Relaxed structures: P63/mcm Ti5Si3(10-10) on Cmcm NiB(010)

2 cells of Ti5Si3(10-10) on 9 of NiB(010), with [1-21-3] along [001]; the film is strained by +4.0% and −1.9% in the plane and −0.1% along its normal. The learned potential PET-MAD placed the film on the substrate, for up to three pairs of terminations. DFT then relaxed up to 6 Å on each side of the interface, with the rest of the substrate held and the rest of the film rigid, and the same atoms of each slab alone.

The interface (54 B, 54 Ni, 24 Si and 40 Ti atoms), relaxed in r2SCAN+rVV10:
172
Lattice="0 8.877 0 -8.7238 -2.959 0 0 0 35.84" pbc="T T F"
Ni -8.722 -2.218 6.877
Ni -8.722 0.741 6.877
Ni -5.814 0.741 6.877
Ni -2.906 0.741 6.877
Ni -8.722 3.7 6.877
Ni -5.814 3.7 6.877
Ni -2.906 3.7 6.877
Ni -5.814 6.659 6.877
Ni -2.906 6.659 6.877
B -7.269 -0.739 7.287
B -4.362 -0.739 7.287
B -7.269 2.22 7.287
B -4.362 2.22 7.287
B -1.454 2.22 7.287
B -7.269 5.179 7.287
B -4.362 5.179 7.287
B -1.454 5.179 7.287
B -1.454 8.138 7.287
B -7.269 -2.218 8.315
B -7.269 0.741 8.315
B -4.361 0.741 8.315
B -1.453 0.741 8.315
B -7.269 3.7 8.315
B -4.361 3.7 8.315
B -1.453 3.7 8.315
B -4.361 6.659 8.315
B -1.453 6.659 8.315
Ni -5.817 -0.739 8.924
Ni -2.91 -0.739 8.924
Ni -5.817 2.22 8.924
Ni -2.91 2.22 8.924
Ni -0.002 2.22 8.924
Ni -5.817 5.179 8.924
Ni -2.91 5.179 8.924
Ni -0.002 5.179 8.924
Ni -0.002 8.138 8.924
Ni -7.272 -2.219 10.412
Ni -7.272 0.74 10.412
Ni -4.364 0.74 10.412
Ni -1.456 0.74 10.412
Ni -7.272 3.699 10.412
Ni -4.364 3.699 10.412
Ni -1.456 3.699 10.412
Ni -4.364 6.658 10.412
Ni -1.456 6.658 10.412
B -5.816 -0.74 10.974
B -2.908 -0.74 10.974
B -5.816 2.219 10.974
B -2.908 2.219 10.974
B 0 2.219 10.974
B -5.816 5.178 10.974
B -2.908 5.178 10.974
B 0 5.178 10.974
B 0 8.137 10.974
B -5.816 0.737 11.97
B -2.909 0.736 11.976
B -0.016 0.739 11.987
B -5.817 3.702 11.97
B -2.903 3.702 11.979
B -0.006 3.695 11.979
B -5.817 6.658 11.969
B -2.893 6.658 11.987
B 0 6.661 11.976
Ni -7.292 -0.747 12.544
Ni -4.339 5.185 12.544
Ni -4.343 -0.748 12.552
Ni -7.28 2.218 12.551
Ni -4.351 2.22 12.551
Ni -1.473 2.216 12.564
Ni -7.288 5.186 12.552
Ni -1.433 5.181 12.564
Ni -1.453 8.137 12.569
Ni -5.811 0.717 14.016
Ni -5.818 3.719 14.016
Ni -5.816 6.658 14.013
Ni -2.919 0.721 14.07
Ni -0.039 0.729 14.074
Ni -8.709 3.717 14.071
Ni -2.899 3.706 14.056
Ni -0.008 3.692 14.056
Ni -2.865 6.668 14.074
B -7.302 -0.752 14.602
B -4.335 -0.755 14.642
B -7.294 2.213 14.624
B -4.334 2.224 14.625
B -7.292 5.193 14.642
B -4.328 5.189 14.602
B -1.56 2.219 14.658
B -1.345 5.178 14.658
B -1.453 8.137 14.741
B -7.263 -2.176 15.65
B -7.226 0.679 15.647
B -4.404 3.758 15.648
B -4.365 6.615 15.647
B -4.358 0.728 15.671
B -1.559 0.753 15.706
B -7.266 3.71 15.671
B -1.452 3.698 15.709
B -1.346 6.643 15.706
Ni -5.814 2.216 16
Ni -5.821 -0.788 16.076
Ni -0.103 2.213 16.118
Ni -5.806 5.228 16.075
Ni -2.802 5.184 16.118
Ni -2.988 -0.855 16.29
Ni -8.559 2.108 16.301
Ni -3.068 2.331 16.304
Ni -8.641 5.292 16.288
Ti -5.17 0.713 17.964
Ti -1.812 0.762 18.017
Ti -6.445 3.721 17.962
Ti -1.082 6.632 18.018
Ti -1.446 3.697 18.174
Ti -7.888 -0.717 18.338
Ti -3.726 5.151 18.34
Ti -5.807 6.656 18.264
Si -3.379 -1.132 18.766
Si -7.881 1.83 18.782
Si -3.734 2.604 18.784
Si -8.237 5.568 18.765
Si -6.007 -0.374 20.158
Si -1.225 1.893 20.172
Si -5.608 4.808 20.158
Si -1.665 5.5 20.172
Ti -5.807 2.217 20.44
Ti -1.446 8.135 20.544
Ti -3.607 0.739 20.57
Ti -8.008 3.695 20.568
Ti -7.485 -2.196 21.078
Ti -8.485 0.725 21.105
Ti -3.129 3.71 21.106
Ti -4.13 6.63 21.078
Si -2.971 -0.671 22.681
Ti -5.766 -0.058 22.666
Ti -1.486 1.522 22.669
Si -4.319 2.147 22.672
Si -7.296 2.287 22.671
Ti -5.848 4.492 22.666
Si -8.643 5.105 22.682
Ti -1.405 5.87 22.67
Ti -7.469 -2.214 24.298
Ti -8.506 0.73 24.296
Ti -3.108 3.704 24.298
Ti -4.144 6.648 24.296
Ti -3.626 0.737 24.791
Ti -5.809 2.216 24.817
Ti -7.988 3.696 24.791
Ti -1.447 8.134 24.817
Si -6.032 -0.328 25.195
Si -1.22 1.801 25.194
Si -5.582 4.76 25.194
Si -1.67 5.59 25.195
Si -3.392 -1.149 26.576
Si -7.754 1.81 26.576
Si -3.861 2.623 26.574
Si -8.223 5.582 26.574
Ti -7.989 -0.744 26.966
Ti -1.445 3.695 26.954
Ti -3.627 5.174 26.966
Ti -5.806 6.654 26.954
Ti -5.269 0.726 27.499
Ti -1.982 0.747 27.496
Ti -6.344 3.706 27.496
Ti -0.907 6.644 27.499
Ti -8.042 1.392 29.002
Ti -3.577 3.039 28.999
Ti -7.939 5.998 28.999
Ti -3.68 7.309 29.002
Si -6.383 -0.833 29.099
Si -0.868 2.307 29.099
Si -2.022 5.085 29.099
Si -5.23 5.266 29.099

The strained slab of P63/mcm Ti5Si3(10-10) alone (24 Si and 40 Ti atoms), relaxed in r2SCAN+rVV10:
64
Lattice="0 8.877 0 -8.7238 -2.959 0 0 0 25.6" pbc="T T F"
Ti -5.339 0.636 7.311
Ti -1.897 0.837 7.311
Ti -6.259 3.796 7.311
Ti -0.977 6.554 7.311
Si -7.742 1.799 7.693
Si -3.856 2.634 7.694
Ti -1.437 3.696 7.732
Si -8.218 5.593 7.693
Ti -5.8 6.655 7.732
Si -3.38 7.717 7.693
Ti -7.981 -0.743 7.769
Ti -3.619 5.175 7.768
Si -6.04 -0.37 9.496
Si -1.197 1.845 9.496
Si -5.559 4.804 9.496
Si -1.678 5.548 9.496
Ti -3.618 0.737 9.685
Ti -5.799 2.217 9.681
Ti -7.98 3.696 9.684
Ti -1.437 8.135 9.681
Ti -7.492 -2.252 10.258
Ti -8.468 0.768 10.258
Ti -3.13 3.666 10.259
Ti -4.106 6.686 10.258
Si -2.969 -0.647 11.886
Ti -5.762 -0.031 11.935
Ti -1.475 1.505 11.935
Si -4.267 2.121 11.887
Si -7.331 2.312 11.886
Ti -5.837 4.464 11.935
Si -8.629 5.08 11.887
Ti -1.4 5.887 11.935
Ti -7.461 -2.215 13.526
Ti -8.498 0.729 13.525
Ti -3.099 3.703 13.526
Ti -4.136 6.647 13.525
Ti -3.618 0.736 14.02
Ti -5.801 2.215 14.045
Ti -7.98 3.695 14.02
Ti -1.438 8.133 14.045
Si -6.024 -0.328 14.423
Si -1.211 1.8 14.422
Si -5.573 4.759 14.422
Si -1.662 5.59 14.423
Si -7.745 1.809 15.804
Si -3.853 2.622 15.802
Si -8.215 5.581 15.802
Si -3.384 7.727 15.804
Ti -7.98 -0.745 16.195
Ti -1.436 3.694 16.182
Ti -3.618 5.173 16.195
Ti -5.798 6.653 16.182
Ti -5.261 0.725 16.727
Ti -1.973 0.746 16.725
Ti -6.335 3.705 16.725
Ti -0.899 6.643 16.727
Ti -8.034 1.391 18.23
Ti -3.568 3.039 18.227
Ti -7.93 5.998 18.227
Ti -3.672 7.309 18.23
Si -6.375 -0.834 18.327
Si -0.86 2.306 18.327
Si -2.013 5.084 18.327
Si -5.221 5.265 18.327

The interface (54 B, 54 Ni, 24 Si and 40 Ti atoms), relaxed in r2SCAN+rVV10:
172
Lattice="0 8.877 0 -8.7238 -2.959 0 0 0 35.84" pbc="T T F"
Ni -8.722 -2.218 6.794
Ni -8.722 0.741 6.794
Ni -5.814 0.741 6.794
Ni -2.906 0.741 6.794
Ni -8.722 3.7 6.794
Ni -5.814 3.7 6.794
Ni -2.906 3.7 6.794
Ni -5.814 6.659 6.794
Ni -2.906 6.659 6.794
B -7.269 -0.739 7.205
B -4.362 -0.739 7.205
B -7.269 2.22 7.205
B -4.362 2.22 7.205
B -1.454 2.22 7.205
B -7.269 5.179 7.205
B -4.362 5.179 7.205
B -1.454 5.179 7.205
B -1.454 8.138 7.205
B -7.269 -2.218 8.233
B -7.269 0.741 8.233
B -4.361 0.741 8.233
B -1.453 0.741 8.233
B -7.269 3.7 8.233
B -4.361 3.7 8.233
B -1.453 3.7 8.233
B -4.361 6.659 8.233
B -1.453 6.659 8.233
Ni -5.817 -0.739 8.842
Ni -2.91 -0.739 8.842
Ni -5.817 2.22 8.842
Ni -2.91 2.22 8.842
Ni -0.002 2.22 8.842
Ni -5.817 5.179 8.842
Ni -2.91 5.179 8.842
Ni -0.002 5.179 8.842
Ni -0.002 8.138 8.842
Ni -7.272 -2.219 10.329
Ni -7.272 0.74 10.329
Ni -4.364 0.74 10.329
Ni -1.456 0.74 10.329
Ni -7.272 3.699 10.329
Ni -4.364 3.699 10.329
Ni -1.456 3.699 10.329
Ni -4.364 6.658 10.329
Ni -1.456 6.658 10.329
B -5.816 -0.74 10.892
B -2.908 -0.74 10.892
B -5.816 2.219 10.892
B -2.908 2.219 10.892
B 0 2.219 10.892
B -5.816 5.178 10.892
B -2.908 5.178 10.892
B 0 5.178 10.892
B 0 8.137 10.892
B -5.805 0.738 11.894
B -2.914 0.74 11.908
B -0.01 0.743 11.887
B -5.795 3.7 11.891
B -2.918 3.698 11.916
B -0.019 3.697 11.888
B -5.793 6.662 11.894
B -2.91 6.658 11.915
B -0.016 6.657 11.881
Ni -7.271 2.213 12.435
Ni -7.25 5.187 12.43
Ni -7.264 -0.738 12.453
Ni -4.335 -0.744 12.486
Ni -4.34 2.222 12.483
Ni -1.491 2.226 12.482
Ni -4.321 5.185 12.485
Ni -1.503 5.171 12.484
Ni -1.487 8.134 12.476
Ni -0.033 0.753 13.937
Ni -5.749 3.711 13.939
Ni -0.068 3.7 13.949
Ni -0.041 6.65 13.913
Ni -5.773 0.726 13.959
Ni -2.926 0.739 13.993
Ni -5.726 6.66 13.962
Ni -2.964 3.709 14.057
Ni -2.901 6.647 14.051
B -7.332 2.226 14.431
B -7.206 5.176 14.416
B -7.277 -0.733 14.475
B -4.409 2.231 14.628
B -1.423 2.212 14.61
B -1.465 5.189 14.622
B -1.405 8.136 14.575
B -4.391 -0.735 14.659
B -4.334 5.163 14.7
B -7.225 -2.204 15.388
B -7.341 0.734 15.412
B -7.27 3.702 15.421
B -1.396 0.72 15.644
B -1.452 3.686 15.615
B -4.41 0.753 15.707
B -4.348 6.666 15.703
B -1.36 6.698 15.675
B -4.446 3.674 15.829
Ni -2.861 -0.681 16.042
Ni -2.896 2.146 16.035
Ni -6.012 2.185 15.979
Ni -8.529 5.207 15.97
Ni -8.69 2.249 16.08
Ni -5.888 5.196 16.059
Ni -8.615 -0.794 16.164
Ni -5.961 -0.69 16.155
Ni -2.821 5.184 16.238
Si -7.351 1.056 17.665
Si -7.177 6.36 17.662
Si -2.659 3.404 17.838
Si -3.101 6.932 17.853
Ti -7.242 3.707 17.972
Ti -4.912 2.196 18.121
Ti -0.82 8.113 18.149
Ti -2.846 0.727 18.18
Ti -4.668 5.088 18.411
Ti -1.111 5.214 18.567
Ti -5.477 -0.814 18.728
Ti -0.203 2.28 18.812
Ti -7.155 1.376 20.183
Si -5.757 3.633 20.184
Si -8.674 3.758 20.207
Ti -7.27 6.006 20.179
Si -1.339 0.638 20.279
Si -4.372 0.807 20.264
Ti -2.89 2.989 20.262
Ti -2.808 7.337 20.272
Ti -4.532 5.178 21.824
Ti -1.167 5.152 21.827
Ti -5.555 -0.755 21.857
Ti -0.162 2.22 21.859
Ti -5.044 2.222 22.331
Ti -0.664 8.115 22.344
Ti -2.858 0.731 22.399
Ti -7.212 3.69 22.378
Si -7.438 1.136 22.748
Si -2.634 3.284 22.747
Si -6.995 6.243 22.747
Si -3.076 7.054 22.748
Si -4.812 0.324 24.137
Si -0.894 1.135 24.137
Si -5.256 4.094 24.137
Si -0.45 6.242 24.137
Ti -7.216 -0.751 24.534
Ti -0.673 3.688 24.505
Ti -2.854 5.167 24.534
Ti -5.035 6.647 24.505
Ti -2.337 -0.733 25.033
Ti -6.699 2.226 25.033
Ti -3.371 2.193 25.036
Ti -7.733 5.152 25.036
Ti -5.058 0.07 26.625
Ti -0.644 1.39 26.625
Ti -5.006 4.348 26.625
Ti -0.696 5.988 26.625
Si -6.578 -2.155 26.65
Si -7.85 0.656 26.65
Si -2.216 3.763 26.65
Si -3.488 6.574 26.65
Ti -2.342 -0.748 28.302
Ti -6.704 2.211 28.302
Ti -3.356 2.216 28.311
Ti -7.718 5.174 28.311
Ti -7.215 -0.749 28.749
Ti -0.672 3.692 28.744
Ti -2.853 5.169 28.749
Ti -5.034 6.651 28.744
Si -4.847 0.308 29.163
Si -0.857 1.158 29.165
Si -5.218 4.117 29.165
Si -0.485 6.226 29.163

The strained slab of P63/mcm Ti5Si3(10-10) alone (24 Si and 40 Ti atoms), relaxed in r2SCAN+rVV10:
64
Lattice="0 8.877 0 -8.7238 -2.959 0 0 0 25.6" pbc="T T F"
Si -7.426 1.157 7.068
Si -2.657 3.283 7.067
Si -7.018 6.241 7.067
Si -3.064 7.076 7.068
Ti -5.042 2.221 7.442
Ti -0.679 8.139 7.442
Ti -2.861 0.741 7.48
Ti -7.222 3.699 7.48
Ti -5.565 -0.746 7.943
Ti -0.156 2.227 7.943
Ti -4.517 5.186 7.943
Ti -1.203 5.171 7.943
Si -1.295 0.666 9.567
Si -4.426 0.816 9.566
Ti -7.189 1.439 9.608
Ti -2.894 3.001 9.608
Si -5.657 3.625 9.567
Ti -7.256 5.961 9.608
Si -0.065 6.734 9.566
Ti -2.827 7.357 9.608
Ti -5.561 -0.749 11.21
Ti -0.162 2.231 11.211
Ti -4.524 5.19 11.211
Ti -1.199 5.169 11.21
Ti -2.86 0.741 11.71
Ti -5.042 2.22 11.699
Ti -7.222 3.7 11.71
Ti -0.68 8.138 11.699
Si -7.445 1.147 12.107
Si -2.641 3.295 12.107
Si -7.003 6.254 12.107
Si -3.083 7.065 12.107
Si -4.819 0.335 13.497
Si -0.901 1.146 13.497
Si -5.263 4.105 13.497
Si -0.457 6.253 13.497
Ti -7.223 -0.74 13.894
Ti -0.68 3.699 13.864
Ti -2.861 5.178 13.894
Ti -5.042 6.658 13.864
Ti -2.345 -0.723 14.392
Ti -6.707 2.236 14.392
Ti -3.378 2.204 14.395
Ti -7.74 5.163 14.395
Si -6.585 -2.144 16.01
Ti -5.065 0.081 15.985
Si -7.857 0.667 16.01
Ti -0.651 1.4 15.984
Si -2.223 3.774 16.01
Ti -5.013 4.359 15.984
Ti -0.703 5.999 15.985
Si -3.495 6.585 16.01
Ti -2.349 -0.737 17.661
Ti -6.711 2.222 17.661
Ti -3.363 2.226 17.67
Ti -7.725 5.185 17.67
Ti -7.222 -0.738 18.108
Ti -0.679 3.703 18.104
Ti -2.86 5.18 18.108
Ti -5.041 6.662 18.104
Si -4.854 0.319 18.523
Si -0.864 1.169 18.524
Si -5.226 4.128 18.524
Si -0.492 6.237 18.523

The interface (54 B, 54 Ni, 24 Si and 40 Ti atoms), relaxed in r2SCAN+rVV10:
172
Lattice="0 8.877 0 -8.7238 -2.959 0 0 0 35.84" pbc="T T F"
Ni -8.722 -2.218 6.908
Ni -8.722 0.741 6.908
Ni -5.814 0.741 6.908
Ni -2.906 0.741 6.908
Ni -8.722 3.7 6.908
Ni -5.814 3.7 6.908
Ni -2.906 3.7 6.908
Ni -5.814 6.659 6.908
Ni -2.906 6.659 6.908
B -7.269 -0.739 7.318
B -4.362 -0.739 7.318
B -7.269 2.22 7.318
B -4.362 2.22 7.318
B -1.454 2.22 7.318
B -7.269 5.179 7.318
B -4.362 5.179 7.318
B -1.454 5.179 7.318
B -1.454 8.138 7.318
B -7.269 -2.218 8.347
B -7.269 0.741 8.347
B -4.361 0.741 8.347
B -1.453 0.741 8.347
B -7.269 3.7 8.347
B -4.361 3.7 8.347
B -1.453 3.7 8.347
B -4.361 6.659 8.347
B -1.453 6.659 8.347
Ni -5.817 -0.739 8.955
Ni -2.91 -0.739 8.955
Ni -5.817 2.22 8.955
Ni -2.91 2.22 8.955
Ni -0.002 2.22 8.955
Ni -5.817 5.179 8.955
Ni -2.91 5.179 8.955
Ni -0.002 5.179 8.955
Ni -0.002 8.138 8.955
Ni -7.272 -2.219 10.443
Ni -7.272 0.74 10.443
Ni -4.364 0.74 10.443
Ni -1.456 0.74 10.443
Ni -7.272 3.699 10.443
Ni -4.364 3.699 10.443
Ni -1.456 3.699 10.443
Ni -4.364 6.658 10.443
Ni -1.456 6.658 10.443
B -5.816 -0.74 11.005
B -2.908 -0.74 11.005
B -5.816 2.219 11.005
B -2.908 2.219 11.005
B 0 2.219 11.005
B -5.816 5.178 11.005
B -2.908 5.178 11.005
B 0 5.178 11.005
B 0 8.137 11.005
B -8.72 -2.219 11.984
B -8.715 0.738 11.987
B -5.802 0.743 12.022
B -2.929 0.741 12.013
B -5.803 3.699 12.025
B -2.923 3.699 12.019
B -5.794 6.656 12.016
B -2.92 6.655 12.017
B -0.001 6.661 11.989
Ni -7.215 -0.738 12.577
Ni -4.364 -0.739 12.598
Ni -7.235 2.223 12.577
Ni -4.377 2.227 12.604
Ni -1.479 2.219 12.557
Ni -7.228 5.179 12.57
Ni -4.359 5.171 12.603
Ni -1.471 5.179 12.569
Ni -1.488 8.135 12.572
Ni -8.703 -2.223 13.993
Ni -8.683 0.741 14.019
Ni -0.005 6.661 14.026
Ni -2.989 0.735 14.102
Ni -5.791 0.759 14.147
Ni -5.784 3.681 14.144
Ni -2.944 3.715 14.1
Ni -5.725 6.656 14.126
Ni -2.921 6.654 14.118
B -7.186 -0.726 14.645
B -1.452 2.232 14.559
B -7.246 5.172 14.601
B -1.396 5.188 14.628
B -1.504 8.119 14.634
B -7.29 2.216 14.67
B -4.343 -0.738 14.809
B -4.398 2.236 14.828
B -4.323 5.157 14.815
B -1.489 0.737 15.534
B -7.195 -2.207 15.582
B -1.35 3.686 15.576
B -7.327 0.7 15.711
B -7.386 3.726 15.651
B -1.367 6.683 15.684
B -4.383 0.76 15.795
B -4.29 6.638 15.783
B -4.354 3.695 15.875
Ni -0.001 2.076 16.05
Ni -8.719 5.353 16.077
Ni -8.72 2.214 16.193
Ni -2.747 2.245 16.17
Ni -2.672 5.166 16.228
Ni -6.043 2.224 16.349
Ni -5.946 5.149 16.263
Ni -5.824 -0.741 16.386
Ni -2.815 -0.741 16.35
Si -1.271 0.81 17.77
Si -6.939 -2.249 17.881
Ti -8.119 0.316 18.04
Si -5.443 3.703 18.043
Si -2.835 3.671 17.972
Ti -8.199 4.068 18.021
Ti -4.2 1.221 18.051
Ti -4.209 6.182 18.05
Ti -2.429 -0.722 19.532
Ti -1.379 5.166 19.508
Ti -5.758 -0.724 19.595
Ti -6.758 2.213 19.651
Ti -8.454 -2.208 19.978
Ti -1.875 2.244 19.953
Ti -6.286 5.188 20.023
Ti -4.08 3.702 20.173
Si -8.227 0.329 20.536
Si -4.251 1.133 20.537
Si -8.699 4.113 20.476
Si -3.848 6.271 20.508
Si -1.691 0.364 21.833
Si -6.505 -1.803 21.863
Si -6.048 3.335 21.9
Si -2.07 4.094 21.854
Ti -4.079 -0.742 22.303
Ti -6.247 0.762 22.266
Ti -8.43 2.24 22.287
Ti -1.895 6.667 22.25
Ti -0.23 2.207 22.794
Ti -3.553 2.256 22.801
Ti -7.943 5.196 22.767
Ti -4.588 5.187 22.796
Ti -6.223 -1.51 24.395
Ti -1.918 0.053 24.395
Si -4.726 0.666 24.395
Si -7.78 0.839 24.394
Ti -6.28 3.012 24.395
Ti -1.861 4.408 24.395
Si -0.364 6.584 24.395
Si -3.418 6.757 24.394
Ti -3.568 2.23 25.99
Ti -0.215 2.231 25.988
Ti -7.93 5.189 25.99
Ti -4.577 5.19 25.988
Ti -4.071 -0.729 26.548
Ti -8.433 2.23 26.548
Ti -6.253 0.75 26.587
Ti -1.891 6.668 26.587
Si -6.487 -1.821 26.855
Si -1.656 0.365 26.855
Si -6.018 3.324 26.855
Si -2.126 4.097 26.855
Si -8.213 0.358 28.424
Si -4.291 1.143 28.426
Si -8.653 4.102 28.426
Si -3.851 6.276 28.424
Ti -8.434 -2.208 28.586
Ti -1.89 2.231 28.623
Ti -4.072 3.71 28.586
Ti -6.252 5.19 28.623
Ti -5.808 -0.786 29.045
Ti -2.337 -0.67 29.044
Ti -6.699 2.289 29.044
Ti -1.446 5.132 29.045

The strained slab of P63/mcm Ti5Si3(10-10) alone (24 Si and 40 Ti atoms), relaxed in r2SCAN+rVV10:
64
Lattice="0 8.877 0 -8.7238 -2.959 0 0 0 25.6" pbc="T T F"
Si -1.274 0.902 7.226
Si -2.402 3.562 7.226
Si -5.635 3.86 7.225
Si -6.764 6.522 7.225
Ti -8.384 -0.036 7.347
Ti -4.016 1.541 7.347
Ti -8.377 4.501 7.347
Ti -4.022 5.882 7.347
Ti -5.665 -0.738 8.836
Ti -2.372 -0.715 8.836
Ti -6.734 2.244 8.836
Ti -1.304 5.179 8.836
Ti -8.381 -2.206 9.355
Ti -1.838 2.232 9.396
Ti -4.019 3.712 9.355
Ti -6.2 5.191 9.395
Si -8.136 0.347 9.776
Si -4.263 1.159 9.776
Si -8.625 4.118 9.776
Si -3.774 6.265 9.776
Si -6.439 -1.792 11.157
Si -1.599 0.338 11.157
Si -5.961 3.297 11.157
Si -2.077 4.126 11.157
Ti -6.2 0.753 11.539
Ti -1.838 6.671 11.539
Ti -4.019 -0.726 11.556
Ti -8.381 2.232 11.556
Ti -3.497 2.239 12.074
Ti -0.179 2.226 12.073
Ti -7.859 5.198 12.074
Ti -4.541 5.185 12.073
Ti -6.17 -1.509 13.679
Ti -1.866 0.054 13.679
Si -4.674 0.667 13.679
Si -7.728 0.84 13.679
Ti -6.228 3.013 13.679
Ti -1.808 4.409 13.679
Si -0.312 6.585 13.679
Si -3.366 6.758 13.679
Ti -3.516 2.231 15.274
Ti -0.163 2.232 15.272
Ti -7.878 5.19 15.274
Ti -4.525 5.191 15.272
Ti -4.019 -0.728 15.832
Ti -8.381 2.231 15.832
Ti -6.201 0.751 15.871
Ti -1.839 6.669 15.871
Si -6.435 -1.82 16.14
Si -1.604 0.366 16.139
Si -5.966 3.325 16.139
Si -2.073 4.098 16.14
Si -8.161 0.359 17.708
Si -4.239 1.145 17.711
Si -8.601 4.104 17.711
Si -3.799 6.277 17.708
Ti -8.382 -2.206 17.871
Ti -1.838 2.232 17.907
Ti -4.02 3.711 17.871
Ti -6.199 5.191 17.907
Ti -5.756 -0.785 18.329
Ti -2.285 -0.669 18.328
Ti -6.647 2.29 18.328
Ti -1.394 5.133 18.329
